Relaxed structures: C2/m Sc2Si2O7(110) on C2/c Y2GeO5(20-1)

5 cells of Sc2Si2O7(110) on 2 of Y2GeO5(20-1), with [1-12] along [010]; the film is strained by +3.4% and −4.1% in the plane and +0.8% along its normal. The learned potential PET-MAD placed the film on the substrate, for up to three pairs of terminations. DFT then relaxed up to 6 Å on each side of the interface, with the rest of the substrate held and the rest of the film rigid, and the same atoms of each slab alone.

The strained slab of C2/m Sc2Si2O7(110) alone (140 O, 40 Sc and 40 Si atoms), relaxed in r2SCAN+rVV10:
220
Lattice="6.8037 0 0 0 18.0887 0 0 0 33.6" pbc="T T F"
O 6.169 10.493 7.023
O 4.55 3.7 7.11
O 3.532 13.94 7.072
O 1.746 3.255 7.219
O 2.367 6.351 7.241
O 0.788 17.627 7.167
O 3.291 10.388 7.287
O 0.651 13.849 7.264
O 4.723 17.517 7.367
O 6.399 5.913 7.507
Sc 1.284 10.103 7.632
Sc 6.614 3.265 7.676
Sc 5.445 13.628 7.682
Sc 2.69 17.279 7.745
Sc 4.224 5.867 7.787
Si 3.188 3.252 7.939
Si 4.792 10.508 7.901
Si 2.134 14.044 7.906
Si 0.975 6.656 8.022
Si 6.193 17.883 7.959
O 0.933 8.281 8.348
O 6.287 1.381 8.495
O 3.371 1.842 8.73
O 4.987 11.948 8.743
O 2.27 15.516 8.677
O 4.942 9.352 9.041
O 3.337 4.447 9.064
O 2.226 12.986 9.151
O 6.316 17.068 9.406
O 4.136 6.891 9.536
O 5.436 14.432 9.489
O 0.02 3.627 9.585
O 1.059 6.188 9.614
O 1.226 10.59 9.576
O 2.563 17.781 9.662
Si 3.072 1.146 10.185
Si 4.478 8.346 10.209
Si 1.709 11.983 10.296
Si 5.845 15.789 10.298
Si 0.421 4.94 10.455
Sc 6.472 1.581 10.638
Sc 1.014 8.712 10.642
Sc 5.074 12.438 10.742
Sc 2.351 16.01 10.732
Sc 3.662 5.211 10.866
O 1.817 1.831 10.965
O 3.156 8.926 10.99
O 4.444 1.067 11.06
O 0.406 12.602 11.063
O 4.498 16.222 11.114
O 5.829 5.371 11.15
O 5.812 8.232 11.16
O 3.047 11.837 11.233
O 0.351 15.509 11.244
O 1.662 4.708 11.478
O 6.617 0.102 12.218
O 6.516 2.948 12.206
O 1.085 10.184 12.212
O 5.243 10.937 12.232
O 5.181 13.836 12.235
O 2.525 14.524 12.238
O 3.875 3.674 12.26
O 3.848 6.641 12.278
O 1.164 7.329 12.254
O 2.478 17.466 12.255
Sc 1.847 3.102 12.667
Sc 5.929 6.719 12.667
Sc 3.208 10.337 12.667
Sc 0.486 13.955 12.667
Sc 4.568 17.573 12.667
Si 5.277 3.549 13.083
Si 2.556 7.167 13.083
Si 6.638 10.785 13.083
Si 3.917 14.402 13.083
Si 1.195 18.02 13.083
O 1.602 1.312 13.834
O 5.685 4.93 13.834
O 2.963 8.547 13.834
O 0.242 12.165 13.834
O 4.324 15.783 13.834
O 5.005 2.488 14.256
O 2.283 6.106 14.256
O 6.365 9.724 14.256
O 3.644 13.341 14.256
O 0.922 16.959 14.256
O 4.322 0.041 14.669
O 1.6 3.659 14.669
O 5.683 7.277 14.669
O 2.961 10.895 14.669
O 0.239 14.512 14.669
Si 4.727 1.421 15.423
Si 2.005 5.038 15.423
Si 6.088 8.656 15.423
Si 3.366 12.274 15.423
Si 0.645 15.892 15.423
Sc 1.355 1.87 15.838
Sc 5.437 5.488 15.838
Sc 2.716 9.105 15.838
Sc 6.798 12.723 15.838
Sc 4.076 16.341 15.838
O 6.122 1.3 16.272
O 3.46 2.001 16.264
O 3.401 4.917 16.272
O 0.739 5.619 16.264
O 0.679 8.535 16.272
O 4.821 9.236 16.264
O 4.762 12.153 16.272
O 2.099 12.854 16.264
O 2.04 15.771 16.272
O 6.181 16.472 16.264
O 1.488 0.363 17.362
O 1.428 3.28 17.369
O 5.571 3.98 17.362
O 5.511 6.898 17.369
O 2.849 7.598 17.362
O 2.789 10.516 17.369
O 0.128 11.216 17.362
O 0.068 14.133 17.369
O 4.21 14.834 17.362
O 4.15 17.751 17.369
Sc 3.536 3.414 17.796
Sc 0.814 7.032 17.796
Sc 4.896 10.65 17.796
Sc 2.175 14.267 17.796
Sc 6.257 17.885 17.796
Si 2.884 0.244 18.212
Si 0.162 3.862 18.212
Si 4.245 7.479 18.212
Si 1.523 11.097 18.212
Si 5.605 14.715 18.212
O 3.291 1.625 18.962
O 0.57 5.242 18.962
O 4.652 8.86 18.962
O 1.93 12.478 18.962
O 6.013 16.096 18.962
O 6.693 2.801 19.385
O 3.972 6.419 19.385
O 1.25 10.036 19.385
O 5.332 13.654 19.385
O 2.611 17.272 19.385
O 6.011 0.354 19.797
O 3.289 3.972 19.797
O 0.568 7.59 19.797
O 4.65 11.207 19.797
O 1.928 14.825 19.797
Si 6.416 1.733 20.552
Si 3.694 5.351 20.552
Si 0.973 8.969 20.552
Si 5.055 12.586 20.552
Si 2.333 16.204 20.552
Sc 3.043 2.183 20.967
Sc 0.322 5.8 20.967
Sc 4.404 9.418 20.967
Sc 1.683 13.036 20.967
Sc 5.765 16.653 20.967
O 1.007 1.612 21.401
O 5.149 2.314 21.393
O 5.09 5.23 21.401
O 2.427 5.931 21.393
O 2.368 8.848 21.401
O 6.51 9.549 21.393
O 6.45 12.465 21.401
O 3.788 13.167 21.393
O 3.729 16.083 21.401
O 1.067 16.785 21.393
O 3.19 0.661 22.395
O 0.468 4.279 22.395
O 4.55 7.897 22.395
O 1.829 11.515 22.395
O 5.911 15.132 22.395
O 3.114 3.531 22.558
O 0.393 7.149 22.558
O 4.475 10.767 22.558
O 1.753 14.385 22.558
O 5.835 18.002 22.558
Sc 1.179 0.106 22.911
Sc 5.261 3.723 22.911
Sc 2.54 7.341 22.911
Sc 6.622 10.959 22.911
Sc 3.901 14.576 22.911
Si 4.523 0.498 23.326
Si 1.802 4.116 23.326
Si 5.884 7.733 23.326
Si 3.163 11.351 23.326
Si 0.441 14.969 23.326
O 5.006 1.885 24.037
O 2.285 5.503 24.037
O 6.367 9.12 24.037
O 3.646 12.738 24.037
O 0.924 16.356 24.037
O 1.29 3.128 24.482
O 5.372 6.746 24.482
O 2.651 10.364 24.482
O 6.733 13.982 24.482
O 4.012 17.599 24.482
O 1.239 0.607 24.958
O 5.322 4.224 24.958
O 2.6 7.842 24.958
O 6.682 11.46 24.958
O 3.961 15.078 24.958
Si 1.415 2.076 25.726
Si 5.497 5.694 25.726
Si 2.775 9.311 25.726
Si 0.054 12.929 25.726
Si 4.136 16.547 25.726
Sc 4.923 2.504 25.927
Sc 2.202 6.122 25.927
Sc 6.284 9.74 25.927
Sc 3.562 13.357 25.927
Sc 0.841 16.975 25.927
O 2.917 2.258 26.333
O 0.195 5.875 26.333
O 4.277 9.493 26.333
O 1.556 13.111 26.333
O 5.638 16.729 26.333
O 0.028 2.187 26.58
O 4.11 5.805 26.58
O 1.388 9.423 26.58
O 5.471 13.041 26.58
O 2.749 16.658 26.58
